Relaxed structures: P63/mmc BN(0001) on Fddd BaAu2P4(001)

11 cells of BN(0001) on 2 of BaAu2P4(001), with [5-4-10] along [100]; the film is strained by +1.2% and −4.0% in the plane and −0.4% along its normal. The learned potential PET-MAD placed the film on the substrate, for up to three pairs of terminations. DFT then relaxed up to 6 Å on each side of the interface, with the rest of the substrate held and the rest of the film rigid, and the same atoms of each slab alone.

The interface (20 Au, 66 B, 10 Ba, 66 N and 40 P atoms), relaxed in r2SCAN+rVV10:
202
Lattice="-3.8524 5.2573 0 -7.1747 -5.2573 0 0 0 60.48" pbc="T T F"
Au -11.014 -0.011 7.693
Au -5.5 -0.011 7.693
P -7.302 -2.954 7.897
P -5.344 -2.332 7.875
P -5.641 2.303 7.897
P -3.683 2.925 7.875
Ba -8.258 -0.003 9.487
Ba -2.744 -0.003 9.487
P -6.936 -3.549 11.24
P -5.746 -1.706 11.241
P -5.275 1.708 11.24
P -4.085 3.551 11.241
Au -9.098 -2.628 11.39
Au -7.436 2.629 11.39
Au -8.27 0 13.096
Au -2.757 0 13.096
P -6.584 -4.333 13.277
P -6.104 -0.924 13.277
P -4.923 0.924 13.277
P -4.443 4.333 13.277
Ba -3.587 -2.629 14.988
Ba -1.926 2.629 14.988
P -6.573 -0.285 16.7
P -1.059 -0.285 16.7
P -9.968 0.285 16.7
P -4.454 0.285 16.7
Au -6.344 -2.629 16.88
Au -4.683 2.629 16.88
Au -3.587 -2.629 18.562
Au -1.926 2.629 18.562
P -9.329 -0.285 18.743
P -3.816 -0.285 18.743
P -7.211 0.285 18.743
P -1.698 0.285 18.743
Ba -6.344 -2.629 20.454
Ba -4.683 2.629 20.454
P -8.861 -0.924 22.165
P -3.348 -0.924 22.165
P -7.679 0.924 22.165
P -2.166 0.924 22.165
Au -5.514 0 22.346
Au 0 0 22.346
Au -6.344 -2.629 24.028
Au -4.683 2.629 24.028
P -8.51 -1.705 24.208
P -2.996 -1.705 24.208
P -8.031 1.704 24.208
P -2.517 1.704 24.208
Ba -5.514 0 25.92
Ba 0 0 25.92
P -4.647 -2.914 27.631
P -8.042 -2.344 27.631
P -2.985 2.344 27.631
P -6.381 2.914 27.631
Au -8.27 0 27.812
Au -2.757 0 27.812
Au -5.512 -0.004 29.498
Au -0.036 0.027 29.497
P -7.423 -2.905 29.678
P -5.298 -2.34 29.684
P -5.77 2.319 29.666
P -3.669 2.95 29.673
Ba -2.803 -0.349 31.45
Ba -8.28 -0.232 31.426
P -3.803 2.969 32.423
P -5.519 -2.293 32.734
Au -1.622 2.192 32.975
Au -7.147 2.226 33.136
P -4.94 1.407 33.188
P -6.644 -3.935 33.284
N -9.463 -1.398 36.331
N -2.798 -0.921 36.31
N -7.157 -0.443 36.341
N -0.491 0.037 36.347
B -5.212 4.178 36.342
B -5.973 -2.992 36.416
N -7.41 -2.832 36.425
B -3.667 -2.035 36.37
N -5.104 -1.878 36.382
B -8.027 -1.559 36.364
B -5.719 -0.602 36.37
B -10.08 -0.123 36.36
B -3.415 0.355 36.357
N -4.851 0.512 36.405
B -7.773 0.832 36.4
N -9.208 0.989 36.428
B -1.107 1.312 36.381
N -2.544 1.469 36.372
B -5.463 1.789 36.407
N -6.902 1.947 36.418
B -3.16 2.745 36.361
N -4.596 2.904 36.386
N -6.021 -3.019 39.643
B -7.458 -2.859 39.637
N -3.715 -2.062 39.638
B -5.152 -1.904 39.641
N -8.075 -1.583 39.636
B -9.512 -1.426 39.633
B -2.845 -0.947 39.633
N -5.768 -0.628 39.639
B -7.205 -0.469 39.641
N -10.128 -0.152 39.633
B -0.538 0.009 39.632
N -3.461 0.328 39.632
B -4.898 0.487 39.636
N -7.821 0.806 39.642
B -9.258 0.963 39.64
N -1.154 1.284 39.633
B -2.591 1.442 39.631
N -5.514 1.763 39.638
B -6.951 1.92 39.64
N -3.207 2.717 39.63
B -4.644 2.877 39.631
N -5.26 4.152 39.629
B -5.959 -3.013 42.911
N -7.396 -2.855 42.911
B -3.652 -2.057 42.911
N -5.089 -1.899 42.911
B -8.013 -1.58 42.911
N -9.449 -1.421 42.911
N -2.782 -0.943 42.911
B -5.706 -0.624 42.911
N -7.142 -0.465 42.911
B -10.066 -0.146 42.911
N -0.475 0.013 42.911
B -3.399 0.332 42.911
N -4.835 0.491 42.911
B -7.759 0.81 42.911
N -9.195 0.969 42.911
B -1.092 1.288 42.911
N -2.529 1.447 42.911
B -5.452 1.766 42.911
N -6.889 1.925 42.911
B -3.145 2.722 42.911
N -4.582 2.88 42.911
B -5.198 4.156 42.911
N -5.962 -3.009 46.134
B -7.399 -2.85 46.133
N -3.655 -2.053 46.134
B -5.092 -1.894 46.133
N -8.015 -1.575 46.134
B -9.452 -1.416 46.133
B -2.785 -0.938 46.133
N -5.708 -0.619 46.134
B -7.145 -0.461 46.133
N -10.069 -0.141 46.134
B -0.478 0.017 46.133
N -3.401 0.337 46.134
B -4.838 0.495 46.133
N -7.762 0.815 46.134
B -9.198 0.973 46.133
N -1.095 1.293 46.134
B -2.531 1.451 46.133
N -5.455 1.771 46.134
B -6.891 1.929 46.133
N -3.148 2.726 46.134
B -4.584 2.885 46.133
N -5.201 4.16 46.134
B -5.936 -3.023 49.446
N -7.373 -2.864 49.447
B -3.629 -2.067 49.446
N -5.066 -1.908 49.447
B -7.989 -1.589 49.446
N -9.426 -1.43 49.447
N -2.759 -0.952 49.447
B -5.682 -0.633 49.446
N -7.119 -0.474 49.447
B -10.043 -0.155 49.446
N -0.452 0.004 49.447
B -3.376 0.323 49.446
N -4.812 0.481 49.447
B -7.736 0.801 49.446
N -9.172 0.959 49.447
B -1.069 1.279 49.446
N -2.505 1.437 49.447
B -5.429 1.756 49.446
N -6.865 1.915 49.447
B -3.122 2.712 49.446
N -4.558 2.871 49.447
B -5.175 4.146 49.446
N -6 -3.022 52.753
B -7.437 -2.864 52.754
N -3.693 -2.066 52.753
B -5.13 -1.908 52.754
N -8.053 -1.588 52.753
B -9.49 -1.43 52.754
B -2.823 -0.952 52.754
N -5.746 -0.633 52.753
B -7.183 -0.474 52.754
N -10.106 -0.155 52.753
B -0.516 0.004 52.754
N -3.439 0.323 52.753
B -4.876 0.482 52.754
N -7.799 0.801 52.753
B -9.236 0.96 52.754
N -1.132 1.279 52.753
B -2.569 1.438 52.754
N -5.492 1.757 52.753
B -6.929 1.916 52.754
N -3.185 2.713 52.753
B -4.622 2.871 52.754
N -5.238 4.147 52.753

The strained slab of P63/mmc BN(0001) alone (66 B and 66 N atoms), relaxed in r2SCAN+rVV10:
132
Lattice="-3.8524 5.2573 0 -7.1747 -5.2573 0 0 0 30.24" pbc="T T F"
B -5.956 -3.079 6.888
N -7.393 -2.92 6.89
B -3.649 -2.123 6.888
N -5.086 -1.965 6.891
B -8.009 -1.645 6.888
N -9.447 -1.487 6.89
N -2.78 -1.009 6.89
B -5.702 -0.69 6.888
N -7.139 -0.531 6.891
B -10.062 -0.211 6.888
N -0.473 -0.053 6.89
B -3.395 0.266 6.888
N -4.833 0.425 6.891
B -7.755 0.744 6.888
N -9.193 0.903 6.891
B -1.088 1.222 6.888
N -2.526 1.381 6.89
B -5.448 1.7 6.888
N -6.886 1.859 6.891
B -3.142 2.656 6.888
N -4.579 2.815 6.89
B -5.195 4.09 6.888
N -6.028 -3.072 10.193
B -7.465 -2.913 10.193
N -3.721 -2.116 10.193
B -5.157 -1.957 10.193
N -8.081 -1.638 10.193
B -9.518 -1.479 10.193
B -2.851 -1.002 10.193
N -5.774 -0.682 10.193
B -7.211 -0.523 10.193
N -10.134 -0.204 10.193
B -0.544 -0.045 10.193
N -3.467 0.274 10.193
B -4.904 0.432 10.193
N -7.827 0.751 10.193
B -9.264 0.911 10.193
N -1.16 1.23 10.193
B -2.597 1.389 10.193
N -5.52 1.707 10.193
B -6.957 1.866 10.193
N -3.214 2.663 10.193
B -4.65 2.822 10.193
N -5.266 4.097 10.193
B -6.019 -3.071 13.51
N -7.456 -2.913 13.509
B -3.712 -2.115 13.51
N -5.149 -1.957 13.509
B -8.072 -1.637 13.51
N -9.509 -1.479 13.509
N -2.842 -1.001 13.509
B -5.766 -0.681 13.51
N -7.202 -0.523 13.509
B -10.126 -0.203 13.51
N -0.535 -0.045 13.509
B -3.458 0.275 13.51
N -4.895 0.433 13.509
B -7.819 0.752 13.51
N -9.255 0.911 13.509
B -1.152 1.23 13.51
N -2.588 1.389 13.509
B -5.512 1.708 13.51
N -6.948 1.867 13.509
B -3.205 2.664 13.51
N -4.641 2.823 13.509
B -5.258 4.098 13.51
N -6.022 -3.067 16.732
B -7.459 -2.908 16.732
N -3.715 -2.111 16.732
B -5.152 -1.952 16.732
N -8.075 -1.633 16.732
B -9.512 -1.474 16.732
B -2.845 -0.996 16.732
N -5.768 -0.677 16.732
B -7.205 -0.518 16.732
N -10.128 -0.199 16.732
B -0.538 -0.04 16.732
N -3.461 0.279 16.732
B -4.898 0.438 16.732
N -7.822 0.757 16.732
B -9.258 0.916 16.732
N -1.155 1.235 16.732
B -2.591 1.394 16.732
N -5.515 1.713 16.732
B -6.951 1.871 16.732
N -3.208 2.669 16.732
B -4.644 2.827 16.732
N -5.261 4.103 16.732
B -5.996 -3.081 20.045
N -7.433 -2.922 20.045
B -3.689 -2.125 20.045
N -5.126 -1.966 20.045
B -8.049 -1.647 20.045
N -9.486 -1.488 20.045
N -2.819 -1.01 20.045
B -5.742 -0.691 20.045
N -7.179 -0.532 20.045
B -10.102 -0.213 20.045
N -0.512 -0.054 20.045
B -3.435 0.265 20.045
N -4.872 0.424 20.045
B -7.795 0.743 20.045
N -9.232 0.902 20.045
B -1.129 1.221 20.045
N -2.565 1.38 20.045
B -5.489 1.699 20.045
N -6.925 1.858 20.045
B -3.182 2.655 20.045
N -4.618 2.813 20.045
B -5.235 4.088 20.045
N -6.06 -3.08 23.351
B -7.497 -2.922 23.353
N -3.753 -2.124 23.351
B -5.19 -1.966 23.353
N -8.113 -1.646 23.351
B -9.55 -1.488 23.353
B -2.883 -1.01 23.353
N -5.806 -0.69 23.351
B -7.243 -0.532 23.353
N -10.166 -0.212 23.351
B -0.576 -0.054 23.353
N -3.499 0.266 23.351
B -4.936 0.424 23.353
N -7.859 0.744 23.351
B -9.296 0.902 23.353
N -1.192 1.222 23.351
B -2.629 1.38 23.353
N -5.552 1.699 23.351
B -6.989 1.858 23.353
N -3.245 2.655 23.351
B -4.682 2.814 23.353
N -5.298 4.089 23.351
